Relaxed structures: amorphous SiO2/HfO2 with an oxide layer of 75% U and 25% Nd

Each slab has the added oxide between SiO2 below and HfO2 above. Learned potentials melted, quenched and relaxed it. DFT then relaxed only its middle, for up to 12 steps.

A slab (Hf24Nd2O117Si24U6), relaxed in r2SCAN:
173
Lattice="10.5 0 0 0 10.5 0 0 0 30" pbc="T T F"
O 7.487 4.775 5.107
O 4.785 4.361 5.216
O 6.222 2.207 5.379
O 9.976 4.324 5.54
O 2.153 3.563 5.576
O 9.567 6.902 5.572
Si 6.265 3.812 5.665
O 1.538 8.068 5.792
O 0.274 1.742 5.866
Si 8.825 5.439 5.87
O 6.051 10.086 5.939
O 8.296 1.01 6.033
O 9.984 9.557 5.961
Si 0.625 3.317 6.11
Si 3.409 4.463 6.099
O 2.889 5.972 6.121
O 4.306 8.141 6.196
Si 10.488 8.053 6.31
Si 6.728 1.001 6.363
Si 9.77 0.587 6.454
Si 2.859 7.511 6.561
Si 5.507 8.925 6.942
O 6.395 3.799 7.286
O 8.242 5.737 7.356
O 6.797 7.999 7.38
O 3.838 4.085 7.633
O 0.604 3.731 7.665
O 6.477 1.127 7.991
O 0.049 7.833 7.962
O 9.853 0.628 8.061
O 2.609 7.785 8.145
Si 7.15 6.618 8.174
Si 5.287 4.387 8.295
O 4.895 9.647 8.261
O 5.663 5.964 8.361
Si 1.268 8.189 8.975
Si 5.748 0.204 9.107
Si 1.167 3.257 9.139
O 2.663 2.593 9.232
O 1.287 9.807 9.254
Si 0.118 0.454 9.478
O 7.667 7.249 9.618
O 5.353 3.7 9.712
O 0.348 2.034 9.817
O 4.752 1.067 10.005
O 1.096 4.607 9.997
O 6.783 9.828 9.995
O 1.042 7.255 10.293
Si 3.514 1.99 10.455
Si 7.176 8.409 10.675
O 9.852 10.385 10.753
O 7.26 4.497 10.92
Si 0.712 5.819 10.986
Si 5.66 3.944 11.31
O 9.636 5.652 11.384
O 4.065 3.135 11.526
O 5.924 7.766 11.508
O 2.652 1.187 11.578
O 8.249 8.783 11.836
Si 8.338 4.967 11.992
O 5.129 5.313 12.074
Si 9.107 10.134 12.155
O 8.166 0.969 12.325
O 1.532 5.653 12.344
O 6.218 2.791 12.402
Si 5.911 6.608 12.62
O 7.517 6.071 12.948
Si 7.621 2.302 13.021
O 8.643 3.638 12.968
O 4.983 0.529 13.417
U 3.517 1.902 13.399
O 10.014 9.896 13.475
O 2.405 3.533 13.72
Si 1.727 5.051 13.839
O 5.54 7.098 14.123
O 2.315 0.694 14.268
O 0.03 1.929 14.451
O 7.503 2.02 14.617
O 0.302 4.758 14.574
O 2.719 5.989 14.616
O 6.088 4.535 15.033
O 1.702 8.725 15.057
O 7.462 9.664 15.211
U 5.975 0.431 15.329
U 0.576 10.242 15.332
U 9.598 3.185 15.432
U 7.105 6.062 15.373
O 4.626 2.068 15.481
O 4.681 9.591 15.808
Nd 3.471 7.559 15.909
O 8.185 7.408 16.054
O 8.662 4.757 16.178
O 9.35 0.787 16.61
O 1.425 0.636 16.79
O 3.461 4.514 16.838
O 10.161 8.831 16.92
U 5.055 3.742 17.09
O 6.049 6.012 17.142
Hf 8.287 9.438 17.137
O 10.456 3.06 17.179
O 6.618 0.31 17.336
O 6.697 3.05 17.447
O 2.166 7.193 17.753
Nd 10.214 6.629 18.081
Hf 10.389 1.34 18.393
O 7.884 8.012 18.609
O 4.607 2.314 18.837
O 8.475 0.01 19.027
O 4.808 7.535 19.026
O 1.518 2.42 19.139
O 4.831 4.96 19.091
O 8.294 5.326 19.093
O 1.318 5.253 19.19
O 4.726 10.342 19.241
O 1.296 10.412 19.209
Hf 6.456 0.954 19.27
Hf 3.093 6.315 19.266
Hf 6.569 6.421 19.306
Hf 3.014 1.091 19.587
O 9.411 2.503 19.703
O 10.165 7.873 20.041
O 6.647 2.596 20.429
Hf 8.362 3.933 20.544
Hf 8.394 9.009 20.51
Hf 4.852 3.635 20.648
Hf 1.375 3.85 20.575
O 2.847 7.783 20.602
Hf 4.779 8.847 20.597
Hf 1.177 9.061 20.664
O 6.633 7.791 20.815
O 3.185 2.471 21.005
O 3.103 5.007 21.043
O 6.504 5.075 21.049
O 6.618 10.3 20.962
O 3.052 10.243 21.135
O 10.111 4.757 21.169
O 10.012 10.158 21.198
O 1.32 3.824 22.745
O 4.823 3.82 22.744
O 8.318 3.822 22.742
O 1.325 9.073 22.749
O 4.818 9.072 22.743
O 8.319 9.071 22.746
O 1.32 1.101 22.941
O 4.818 1.1 22.942
O 8.32 1.098 22.94
O 4.821 6.349 22.938
O 1.321 6.351 22.94
O 8.321 6.35 22.94
Hf 3.07 5.237 23.226
Hf 6.569 5.237 23.226
Hf 10.07 5.238 23.227
Hf 3.069 10.486 23.231
Hf 6.568 10.487 23.228
Hf 10.07 10.488 23.23
Hf 1.32 2.574 24.33
Hf 4.82 2.574 24.331
Hf 8.319 2.575 24.327
Hf 1.322 7.822 24.332
Hf 4.821 7.823 24.328
Hf 8.321 7.823 24.331
O 3.071 3.869 24.702
O 6.57 3.871 24.704
O 10.067 3.87 24.701
O 3.073 9.118 24.708
O 6.567 9.12 24.702
O 10.069 9.119 24.706
O 3.068 1.427 24.757
O 6.57 1.428 24.752
O 10.069 1.429 24.755
O 3.072 6.676 24.753
O 6.571 6.678 24.752
O 10.071 6.678 24.754

A slab (Hf24Nd2O117Si24U6), relaxed in r2SCAN:
173
Lattice="10.5 0 0 0 10.5 0 0 0 30" pbc="T T F"
O 8.751 1.072 5.143
O 0.899 1.515 5.26
O 9.747 3.645 5.351
O 7.981 8.925 5.421
O 6.188 0.344 5.621
O 9.071 6.394 5.627
O 3.649 1.097 5.675
Si 9.928 2.061 5.731
Si 7.746 10.481 5.86
O 7.373 4.471 6
Si 8.949 4.845 6.132
Si 2.13 1.106 6.258
Si 8.864 7.868 6.302
O 10.311 8.581 6.381
Si 5.07 1.144 6.473
O 5.533 2.681 6.639
O 1.906 10.106 6.835
Si 6.373 3.944 7.15
O 9.815 1.931 7.36
O 2.064 2.247 7.392
O 8.029 0.079 7.466
O 5.334 5.141 7.491
Si 0.784 9.171 7.518
O 9.45 4.824 7.689
O 8.181 7.773 7.787
O 4.922 0.519 7.973
O 1.421 7.861 8.204
Si 9.256 0.728 8.299
O 7.304 3.575 8.444
O 10.433 10.126 8.53
O 3.167 4.187 8.64
Si 4.35 5.271 8.759
O 3.718 6.763 8.839
Si 2.384 2.801 8.855
Si 8.458 4.605 8.974
Si 8.045 7.544 9.351
Si 4.626 0.958 9.528
O 7.722 5.936 9.505
Si 2.288 7.336 9.474
O 3.106 1.534 9.599
O 0.986 2.993 9.593
O 6.81 8.513 9.726
O 8.761 1.186 9.763
O 5.13 4.879 10.143
O 5.41 2.249 10.165
O 9.299 7.857 10.246
O 9.285 4.116 10.318
O 1.44 6.265 10.271
O 2.594 8.628 10.503
O 4.967 10.204 10.495
Si 0.108 3.344 10.845
Si 5.862 8.922 10.933
Si 5.026 3.551 11.055
O 4.977 7.595 11.221
Si 8.896 1.078 11.367
O 3.456 3.514 11.608
O 10.253 1.994 11.713
Nd 10.216 6.597 11.752
O 0.929 4.309 11.871
O 9.099 10.133 12.003
O 7.602 1.711 12.058
Si 2.253 8.963 12.056
O 5.999 3.695 12.331
O 6.68 9.213 12.313
O 2.218 0.09 12.396
Si 2.487 4.513 12.424
O 3.126 5.989 12.424
O 0.952 8.235 12.54
Si 4.3 7.099 12.577
Si 8.137 9.275 13.037
Si 7.182 2.882 13.102
O 3.51 8.463 13.111
O 8.502 3.767 13.417
O 8.855 7.84 13.359
O 5.487 6.47 13.479
U 1.427 1.29 13.846
O 3.729 2.11 13.859
O 2.113 4.138 13.978
O 0.409 10.096 14.272
O 6.655 2.328 14.542
O 8.154 9.912 14.52
O 0.07 2.263 14.677
O 0.887 6.866 14.863
O 4.451 4.486 15.294
U 10.127 8.453 15.252
O 2.504 0.58 15.403
Hf 8.932 3.797 15.414
O 5.522 8.463 15.379
U 4.519 2.385 15.546
U 5.724 6.224 15.497
O 7.447 5.158 15.585
O 3.606 6.913 15.578
U 2.033 5.204 15.821
U 3.699 9.109 15.763
O 5.022 0.366 15.876
O 0.077 4.654 16
O 9.186 7.282 16.424
Nd 7.428 0.492 16.494
O 1.849 8.742 16.659
O 9.558 9.7 16.802
O 8.71 2.57 16.901
O 2.6 3.333 16.874
O 5.653 2.677 17.032
O 5.688 6.309 17.351
O 1.97 5.989 17.495
O 4.128 8.935 17.696
O 7.052 9.13 17.881
Hf 8.934 8.392 18.344
Hf 2.178 8.043 18.648
O 3.861 1.365 18.722
O 7.351 1.369 18.724
O 0.461 1.946 18.805
Hf 2.366 2.805 18.925
O 0.276 7.324 18.862
Hf 5.696 7.937 18.912
Hf 8.898 2.662 19.032
O 3.816 6.929 18.996
O 7.567 6.99 19.012
Hf 5.703 2.436 19.167
O 4.217 3.899 19.39
O 7.104 3.799 19.613
O 9.441 4.583 19.598
O 9.647 9.704 19.595
O 2.083 9.688 19.783
O 1.845 4.459 19.988
O 5.121 9.222 20.247
Hf 0.36 0.523 20.341
Hf 0.337 5.859 20.321
Hf 3.861 0.196 20.425
Hf 3.697 5.54 20.394
Hf 7.593 5.581 20.398
O 5.657 6.399 20.682
O 2.192 1.634 20.799
O 9.316 1.775 20.809
O 2.1 6.898 20.819
O 5.359 1.58 20.883
O 9.151 6.777 20.966
O 0.364 0.385 22.498
O 3.865 0.38 22.496
O 7.369 0.378 22.497
O 0.372 5.635 22.503
O 3.864 5.628 22.501
O 7.365 5.629 22.499
O 0.367 2.913 22.689
O 3.867 2.906 22.693
O 7.369 2.905 22.692
O 0.369 8.161 22.692
O 3.867 8.155 22.695
O 7.368 8.155 22.693
Hf 2.115 1.794 22.979
Hf 5.616 1.792 22.98
Hf 9.119 1.793 22.982
Hf 2.117 7.042 22.987
Hf 5.617 7.042 22.984
Hf 9.119 7.044 22.983
Hf 0.368 4.379 24.084
Hf 3.866 4.377 24.084
Hf 7.368 4.377 24.082
Hf 0.368 9.631 24.082
Hf 3.868 9.628 24.081
Hf 7.369 9.628 24.082
O 2.116 0.423 24.451
O 5.617 0.421 24.453
O 9.116 0.421 24.457
O 2.115 3.229 24.508
O 5.618 3.229 24.507
O 9.119 3.229 24.51
O 2.117 5.672 24.463
O 5.615 5.67 24.456
O 9.114 5.671 24.454
O 2.117 8.482 24.511
O 5.618 8.48 24.507
O 9.119 8.48 24.51

A slab (Hf24Nd2O117Si24U6), relaxed in r2SCAN:
173
Lattice="10.5 0 0 0 10.5 0 0 0 31" pbc="T T F"
O 8.5 3.417 5.234
O 6.526 1.433 5.752
Si 7.221 2.867 6.154
O 3.839 0.305 6.322
O 5.876 3.805 6.366
Si 9.366 3.855 6.623
Si 5.399 0.698 6.718
O 0.466 3.497 6.843
O 9.153 5.465 6.776
O 6.089 9.77 6.986
O 1.533 9.385 7.173
Si 2.679 0.043 7.47
O 8.234 2.994 7.506
O 3.312 3.668 7.467
O 7.688 7.738 7.564
O 1.906 1.447 7.702
Si 4.943 3.433 7.677
Si 1.785 3.06 7.768
O 5.182 1.82 7.909
Si 8.811 6.591 7.897
O 10.291 7.312 8.089
Si 6.584 8.789 8.154
Si 1.046 8.331 8.352
O 2.461 7.602 8.795
O 5.242 8.067 8.776
O 3.459 9.999 8.816
O 5.672 4.279 8.857
O 8.081 5.749 9.094
O 7.314 9.8 9.203
O 1.367 3.552 9.265
Si 3.756 8.474 9.348
O 0.505 9.265 9.566
Si 5.301 4.585 10.372
O 3.675 4.694 10.388
Si 2.157 4.19 10.553
O 6.149 5.882 10.741
Si 7.63 9.43 10.724
Si 7.878 6.215 10.756
O 0.817 0.967 10.855
O 7.709 7.854 10.874
Si 0.048 10.051 10.872
O 3.9 8.477 10.97
O 8.964 10.277 10.979
O 9.591 6.32 11.057
O 1.429 5.453 11.204
O 5.653 3.304 11.359
O 2.071 3.055 11.698
O 6.381 9.836 11.732
Si 0.172 5.854 12.109
Si 1.156 1.835 12.151
O 0.448 9.404 12.327
O 7.842 5.557 12.386
U 4.943 8.812 12.75
O 10.274 2.243 12.898
Si 5.515 3.297 12.956
O 4.29 0.148 13.193
O 10.248 4.765 13.24
O 0.784 6.982 13.162
O 1.993 1.085 13.305
O 6.172 7.35 13.298
O 4.046 2.807 13.479
O 5.573 4.81 13.504
O 8.565 9.838 13.538
Si 6.822 5.854 13.572
O 3.379 7.773 13.623
O 6.643 2.395 13.713
Si 3.454 1.321 13.928
Si 10.184 3.398 14.034
U 10.073 9.162 14.197
Si 1.991 7.187 14.259
O 8.853 3.119 14.968
O 1.276 8.491 15.017
O 5.894 9.454 14.979
O 7.434 5.878 15.075
Si 7.3 2.577 15.193
O 0.843 3.225 15.176
O 2.2 5.994 15.299
O 0.142 0.542 15.462
O 3.526 1.449 15.487
O 4.826 5.806 15.765
O 7.608 1.157 15.95
Nd 3.196 3.717 15.881
O 8.896 8.804 15.858
O 6.354 3.491 16.13
U 6.84 9.725 16.546
U 10.417 1.808 16.765
U 6.228 5.599 16.902
O 6.756 7.807 17.123
O 2.109 2.405 17.443
O 3.786 7.929 17.386
O 9.822 3.128 17.74
U 2.475 6.708 17.657
O 0.875 7.913 17.714
O 7.798 5.417 17.998
Nd 9.211 7.695 18.024
O 1.076 0.276 18.106
O 4.244 5.087 18.058
O 1.214 5.294 18.075
O 7.927 10.004 18.093
O 3.987 0.339 18.168
Si 2.549 1.045 18.233
O 6.175 1.093 19.949
O 2.462 1.293 19.866
O 6.116 6.356 19.9
O 9.556 6.381 19.891
O 2.656 6.504 19.859
O 9.552 1.072 19.964
O 6.113 3.858 20.014
O 9.59 9.02 19.958
O 6.084 9.105 20.011
O 9.606 3.923 20.136
O 2.599 3.968 20.124
O 2.579 9.254 20.114
Hf 4.402 5.112 20.237
Hf 4.444 10.387 20.205
Hf 0.843 5.103 20.263
Hf 7.82 5.115 20.317
Hf 0.778 10.396 20.314
Hf 7.819 10.432 20.346
Hf 6.091 2.474 21.506
Hf 9.593 2.468 21.534
Hf 6.071 7.711 21.492
Hf 2.63 7.798 21.514
O 4.304 1.335 21.634
Hf 2.592 2.552 21.555
Hf 9.604 7.7 21.554
O 0.873 6.582 21.667
O 4.334 6.576 21.703
O 7.847 6.574 21.749
O 0.856 1.324 21.754
O 7.848 1.345 21.813
O 7.875 9.117 21.946
O 4.377 3.85 21.96
O 0.855 3.86 21.982
O 7.812 3.862 21.971
O 0.775 9.106 21.963
O 4.373 9.102 21.955
O 2.595 2.711 23.649
O 9.598 2.719 23.648
O 2.597 7.963 23.64
O 6.096 7.966 23.645
O 9.596 7.968 23.649
O 6.092 2.715 23.652
O 2.596 5.237 23.837
O 6.098 5.241 23.839
O 9.595 5.245 23.846
O 2.598 10.489 23.843
O 6.098 10.494 23.838
O 9.598 10.495 23.835
Hf 0.843 4.126 24.131
Hf 4.346 4.122 24.13
Hf 7.847 4.129 24.133
Hf 0.847 9.377 24.127
Hf 4.348 9.376 24.127
Hf 7.848 9.377 24.127
Hf 2.597 1.46 25.233
Hf 6.098 1.46 25.233
Hf 9.598 1.462 25.229
Hf 2.597 6.71 25.224
Hf 6.097 6.713 25.228
Hf 9.597 6.715 25.234
O 0.843 2.754 25.605
O 4.342 2.755 25.609
O 7.849 2.753 25.603
O 0.849 8.005 25.6
O 4.346 8.005 25.599
O 7.846 8.007 25.601
O 0.845 0.311 25.656
O 4.35 0.313 25.654
O 7.848 0.312 25.655
O 0.849 5.564 25.657
O 4.347 5.564 25.651
O 7.844 5.565 25.662

A slab (Hf24Nd2O117Si24U6), relaxed in r2SCAN:
173
Lattice="10.5 0 0 0 10.5 0 0 0 30" pbc="T T F"
O 1.021 2.878 5.133
O 8.848 3.365 5.113
O 9.662 0.844 5.263
O 3.728 3.622 5.298
O 1.872 5.429 5.32
O 8.555 5.945 5.342
O 8.934 8.699 5.26
O 5.6 1.878 5.601
O 6.349 4.383 5.595
Si 10.038 2.383 5.653
Si 2.183 3.877 5.728
Si 7.954 4.515 5.859
O 3.03 7.819 5.947
Si 5.149 3.364 6.046
Si 8.817 10.15 5.995
Si 9.135 7.288 6.062
O 4.617 9.996 6.115
O 7.244 10.468 6.112
O 0.26 7.228 6.239
Si 1.817 6.752 6.275
Si 5.798 0.552 6.492
Si 4.233 8.568 6.782
O 5.679 7.827 6.977
O 10.024 2.492 7.281
O 2.139 3.711 7.349
O 8.223 7.359 7.421
O 8.171 4.303 7.474
O 9.385 9.998 7.496
O 4.959 3.397 7.674
O 2.187 6.271 7.786
O 5.723 0.973 8.074
Si 6.803 7.678 8.146
Si 9.48 3.697 8.223
O 0.044 4.913 8.325
O 3.749 8.803 8.296
O 1.15 9.013 8.294
Si 1.66 4.864 8.382
Si 10.202 9.527 8.777
Si 5.317 2.339 8.87
O 6.243 6.496 9.124
Si 2.455 8.82 9.219
O 7.067 8.927 9.201
O 9.298 3.141 9.711
O 9.512 8.332 9.661
O 10.339 0.286 9.784
O 6.547 2.898 9.787
O 4.096 2.118 9.932
O 2.167 4.604 9.87
O 2.318 7.481 10.117
O 2.624 10.014 10.274
Si 8.115 8.652 10.462
Si 6.081 6.539 10.745
Si 9.516 3.178 11.309
Si 6.538 3.507 11.301
O 6.044 5.038 11.293
O 4.661 7.141 11.262
O 7.399 7.405 11.252
Si 9.985 0.213 11.375
Si 1.861 4.49 11.452
Si 3.073 7.226 11.515
O 8.567 9.868 11.458
Si 3.944 2.198 11.571
O 0.271 4.166 11.697
O 9.783 1.715 11.899
O 8.059 3.619 11.925
Si 2.411 10.085 11.883
O 2.837 3.325 11.975
O 5.428 2.629 12.119
O 2.31 5.916 12.145
O 0.807 10.169 12.141
O 3.39 0.828 12.234
O 2.778 8.553 12.455
O 9.613 7.449 12.869
O 5.653 9.166 13.197
O 6.529 6.43 13.826
U 8.477 6.486 13.988
O 2.258 10.183 14.527
Nd 1.342 7.868 14.621
O 10.303 6.029 14.842
U 5.54 8.299 14.768
O 10.22 9.558 14.762
O 3.675 7.328 14.932
O 7.786 8.28 15.017
O 8.009 0.65 15.681
O 8.115 5.473 15.839
O 4.831 10.13 15.761
O 3.302 2.124 16.037
O 6.506 3.265 15.982
U 2.734 0.147 16.315
U 9.103 9.728 16.31
O 1.795 5.763 16.496
O 0.621 3.532 16.578
O 5.521 7.548 16.62
O 4.38 4.979 16.732
O 2.368 8.627 16.656
Hf 10.101 5.146 16.768
Hf 2.592 3.796 16.892
O 10.172 8.13 16.905
Hf 3.423 6.841 17.019
Nd 6.121 1.082 17.052
O 0.717 0.516 17.204
U 6.59 4.645 17.235
O 7.33 9.386 17.559
O 8.549 3.968 17.855
O 3.67 0.319 18.129
O 5.767 3.012 18.375
O 7.218 6.33 18.371
O 8.117 1.267 18.509
O 9.923 6.157 18.554
Hf 6.14 8.085 18.607
O 2.841 3.508 18.775
O 4.612 6.783 18.756
O 2.184 7.002 18.768
Hf 0.421 7.986 18.906
O 9.559 9.698 18.975
Hf 0.492 0.69 19.21
O 0.191 2.798 19.226
O 5.794 10.054 19.408
O 1.664 9.521 19.506
Hf 8.707 3.036 19.745
O 7.227 4.412 20.119
Hf 8.581 6.269 20.115
Hf 3.492 10.346 20.146
U 7.77 10.403 20.067
O 7.436 8.191 20.163
O 2.027 1.296 20.425
Hf 5.545 3.199 20.362
Hf 1.674 3.359 20.433
Hf 3.349 6.495 20.367
O 9.922 7.737 20.612
O 9.552 1.16 20.723
O 7.149 1.735 20.671
O 4.517 1.49 20.809
O 9.615 4.67 20.787
O 4.544 4.852 20.805
O 1.927 5.217 20.775
O 4.009 8.433 20.786
O 0.678 3.096 22.418
O 5.931 3.099 22.437
O 0.679 6.591 22.422
O 5.929 6.598 22.436
O 0.679 10.097 22.419
O 5.932 10.093 22.436
O 3.403 3.095 22.624
O 8.65 3.092 22.621
O 3.405 6.592 22.627
O 8.65 6.594 22.615
O 3.406 10.097 22.626
O 8.651 10.092 22.612
Hf 4.52 1.346 22.919
Hf 9.767 1.343 22.898
Hf 4.521 4.843 22.923
Hf 9.768 4.844 22.899
Hf 4.522 8.345 22.92
Hf 9.769 8.343 22.899
Hf 1.927 3.093 24.008
Hf 7.186 3.091 24.019
Hf 1.931 6.59 24.009
Hf 7.186 6.593 24.016
Hf 1.93 10.094 24.007
Hf 7.188 10.091 24.014
O 0.635 1.349 24.373
O 3.076 1.344 24.44
O 5.89 1.346 24.391
O 8.334 1.337 24.433
O 0.636 4.843 24.374
O 3.078 4.841 24.444
O 5.892 4.847 24.396
O 8.335 4.844 24.432
O 0.637 8.344 24.374
O 3.077 8.343 24.436
O 5.891 8.345 24.396
O 8.335 8.343 24.43

A slab (Hf24Nd2O117Si24U6), relaxed in r2SCAN:
173
Lattice="10.5 0 0 0 10.5 0 0 0 31" pbc="T T F"
O 0.058 4.29 5.483
O 0.013 8.662 5.475
O 9.067 2.102 5.591
O 8.322 10.027 5.553
O 1.52 6.485 5.725
O 8.272 7.332 5.748
O 2.605 4.09 5.848
O 2.578 8.879 5.814
O 6.614 1.457 5.872
O 8.034 4.657 5.945
Si 9.034 8.709 6.124
Si 8.101 0.973 6.227
Si 9.26 3.594 6.152
Si 1.323 4.971 6.222
Si 1.286 8.006 6.203
O 4.821 10.1 6.238
O 4.25 2.17 6.332
O 4.728 7.453 6.369
Si 5.319 1.043 6.728
O 4.949 4.838 6.67
Si 3.943 8.838 6.665
Si 3.852 3.66 6.76
Si 8.076 6.075 6.752
Si 5.199 6.271 7.375
O 6.773 6.34 7.636
O 9.126 8.83 7.749
O 9.481 3.463 7.769
O 9.29 6.03 7.833
O 1.049 8.034 7.815
O 8.233 0.871 7.85
O 1.112 4.947 7.85
O 3.565 8.89 8.244
O 5.707 0.946 8.318
O 3.523 3.583 8.32
Si 10.117 4.784 8.473
O 4.507 6.543 8.822
Si 10.39 8.672 8.751
O 0.252 10.263 8.829
Si 7.152 0.854 9.069
O 1.491 1.993 9.097
Si 3.841 7.876 9.49
Si 2.717 3.026 9.602
Si 0.726 0.801 9.927
O 7.513 2.158 9.987
O 9.887 4.688 10.02
O 7.271 10.088 10.053
O 2.445 7.749 10.29
O 10.443 8.115 10.265
O 2.096 4.301 10.409
O 4.848 8.393 10.643
O 10.028 1.552 10.707
O 3.69 2.283 10.682
Si 1.303 8.547 11.106
O 1.43 10.244 11.057
Si 8.582 2.062 11.203
Si 9.506 4.817 11.564
Si 7.409 10.025 11.673
O 8.525 6.062 11.755
O 8.729 3.451 12.009
Si 1.932 4.553 12.011
O 8.36 8.754 11.964
O 7.978 0.939 12.224
Si 5.209 8.4 12.221
Si 3.706 2.338 12.344
O 0.391 4.962 12.347
O 6.021 9.789 12.441
O 6.284 7.19 12.508
O 2.876 5.732 12.554
Si 7.91 7.305 12.555
O 2.288 3.136 12.722
O 1.338 8.216 12.676
O 3.577 0.889 12.982
O 4.916 3.206 12.975
O 4.009 8.32 13.272
O 10.178 0.91 13.595
Nd 1.861 10.341 13.784
Hf 2.705 7.023 14.038
O 8.438 7.27 14.062
O 1.335 5.559 14.815
Nd 5.486 4 14.89
U 9.222 1.677 15.016
O 7.422 2.451 15.02
O 9.857 3.762 15.002
O 1.869 8.481 15.325
O 4.014 5.995 15.408
O 1.062 1.273 15.66
Hf 8.168 8.049 15.821
O 8.681 10.015 15.919
O 3.559 2.985 15.981
O 7.155 5.928 16.006
O 3.849 10.493 15.986
O 6.196 8.852 16.081
U 0.121 5.176 16.185
O 10.122 7.313 16.268
U 2.632 1.659 16.962
O 9.101 1.824 17.049
Hf 1.281 8.237 17.244
O 1.711 6.211 17.416
Hf 3.878 6.204 17.393
O 3.408 8.153 17.423
U 4.969 9.647 17.421
O 1.171 3.568 17.638
O 5.469 4.365 17.648
O 9.268 4.918 17.58
O 8.112 7.543 17.794
Hf 8.7 0.108 17.908
O 2.072 0.18 17.946
O 4.769 1.251 17.951
U 7.269 5.774 17.953
O 5.584 7.033 18.122
O 10.231 9.341 18.101
O 6.917 9.854 18.524
Hf 5.268 2.929 19.048
O 3.038 2.781 19.14
O 7.128 2.312 19.293
O 3.397 5.46 19.291
U 1.59 4.171 19.526
O 1.598 8.287 19.466
O 4.561 9.492 19.556
O 9.563 0.623 19.748
O 7.79 5.78 19.892
O 0.455 5.723 20.031
Hf 10.445 9.318 20.16
O 10.047 3.409 20.401
O 8.631 8.491 20.366
Hf 6.652 8.938 20.406
Hf 8.508 2.048 20.706
O 5.267 3.939 20.752
Hf 3.129 8.722 20.812
O 5.149 7.407 20.874
Hf 9.281 5.237 21.14
Hf 4.272 5.642 21.147
O 6.846 0.14 21.274
O 1.537 10.015 21.331
O 2.494 4.199 21.445
O 7.9 3.814 21.717
O 2.691 6.936 21.786
O 8.656 1.348 22.56
O 3.674 9.505 22.664
O 0.758 1.829 22.756
O 0.337 5.087 22.797
O 8.66 6.143 22.917
O 5.243 5.357 23.033
O 8.832 8.973 22.973
O 6.147 8.731 23.114
Hf 2.036 0.18 23.314
Hf 1.751 3.526 23.279
Hf 6.735 3.838 23.3
Hf 7.177 0.077 23.382
O 6.04 1.916 23.455
Hf 1.643 6.787 23.536
O 1.185 8.756 23.651
O 3.063 2.076 23.806
Hf 7.314 7.26 24.062
Hf 9.734 1.761 24.225
O 8.368 3.257 24.346
O 2.679 4.982 24.285
Hf 9.523 5.069 24.442
Hf 4.522 8.896 24.517
O 7.245 5.332 24.748
O 3.226 7.31 24.743
Hf 9.907 9.04 24.683
O 0.555 0.312 24.835
Hf 4.533 5.57 24.848
O 8.557 0.218 24.89
Hf 4.649 1.667 24.888
O 0.331 3.45 24.867
O 0.106 6.729 24.928
O 3.328 10.459 25.047
O 5.841 10.477 25.008
O 5.611 7.282 25.281
O 4.98 3.617 25.362
O 8.373 8.018 25.455
